Relaxed crystal structures

CdIn5S8 (F-43m), relaxed in r2SCAN:
{"group": "F-43m", "cell": {"a": 10.981}, "sites": [["Cd", "4a", 0, 0, 0], ["In", "4c", 0.25, 0.25, 0.25], ["In", "16e", 0.6265, 0.6265, 0.6265], ["S", "16e", 0.3839, 0.3839, 0.3839], ["S", "16e", 0.8662, 0.8662, 0.8662]]}

MgIn5S8 (F-43m), relaxed in r2SCAN:
{"group": "F-43m", "cell": {"a": 10.914}, "sites": [["Mg", "4a", 0, 0, 0], ["In", "4c", 0.25, 0.25, 0.25], ["In", "16e", 0.6272, 0.6272, 0.6272], ["S", "16e", 0.3837, 0.3837, 0.3837], ["S", "16e", 0.8686, 0.8686, 0.8686]]}

ZnIn5S8 (F-43m), relaxed in r2SCAN:
{"group": "F-43m", "cell": {"a": 10.836}, "sites": [["Zn", "4a", 0, 0, 0], ["In", "4c", 0.25, 0.25, 0.25], ["In", "16e", 0.6274, 0.6274, 0.6274], ["S", "16e", 0.3834, 0.3834, 0.3834], ["S", "16e", 0.8716, 0.8716, 0.8716]]}

MgIn5S8 (R-3m), relaxed in r2SCAN:
{"group": "R-3m", "cell": {"a": 7.695, "c": 18.979}, "sites": [["Mg", "3a", 0, 0, 0], ["In", "6c", 0, 0, 0.3767], ["In", "9d", 0.5, 0, 0.5], ["S", "6c", 0, 0, 0.2429], ["S", "18h", 0.1542, 0.8458, 0.0852]]}
